Relaxed crystal structures

MgBi2 (C2/m), relaxed in r2SCAN+rVV10:
{"group": "C2/m", "cell": {"a": 11.635, "b": 3.388, "c": 9.862, "beta": 117.92}, "sites": [["Mg", "4i", 0.2116, 0, 0.1293], ["Bi", "4i", 0.1503, 0, 0.5685], ["Bi", "4i", 0.4819, 0, 0.154]]}

MgB2 (I41/amd), relaxed in r2SCAN+rVV10:
{"group": "I4_1/amd", "origin": 1, "cell": {"a": 3.226, "c": 10.74}, "sites": [["Mg", "4a", 0, 0, 0], ["B", "8e", 0, 0, 0.416]]}

MgIr2 (P63/mmc), relaxed in r2SCAN+rVV10:
{"group": "P6_3/mmc", "cell": {"a": 5.153, "c": 8.366}, "sites": [["Mg", "4f", "1/3", "2/3", 0.0694], ["Ir", "2a", 0, 0, 0], ["Ir", "6h", 0.828, 0.656, 0.25]]}

MgRh2 (P63/mmc), relaxed in r2SCAN+rVV10:
{"group": "P6_3/mmc", "cell": {"a": 5.086, "c": 8.337}, "sites": [["Mg", "4f", "1/3", "2/3", 0.0691], ["Rh", "2a", 0, 0, 0], ["Rh", "6h", 0.8286, 0.6572, 0.25]]}

MgIr2 (P63/mmc), relaxed in PBEsol:
{"group": "P6_3/mmc", "cell": {"a": 5.156, "c": 8.352}, "sites": [["Mg", "4f", "1/3", "2/3", 0.0691], ["Ir", "2a", 0, 0, 0], ["Ir", "6h", 0.8281, 0.6562, 0.25]]}

MgPd2 (Pnma), relaxed in r2SCAN+rVV10:
{"group": "Pnma", "cell": {"a": 5.44, "b": 4.135, "c": 8.051}, "sites": [["Mg", "4c", 0.1666, 0.25, 0.0977], ["Pd", "4c", 0.0687, 0.25, 0.7642], ["Pd", "4c", 0.1576, 0.25, 0.4272]]}

MgAu2 (Cmcm), relaxed in r2SCAN+rVV10:
{"group": "Cmcm", "cell": {"a": 3.889, "b": 12.753, "c": 4.141}, "sites": [["Mg", "4c", 0, 0.0936, 0.25], ["Au", "4c", 0, 0.4249, 0.25], ["Au", "4c", 0, 0.7523, 0.25]]}

MgAu2 (I4/mmm), relaxed in r2SCAN+rVV10:
{"group": "I4/mmm", "cell": {"a": 3.421, "c": 8.868}, "sites": [["Mg", "2a", 0, 0, 0], ["Au", "4e", 0, 0, 0.3394]]}
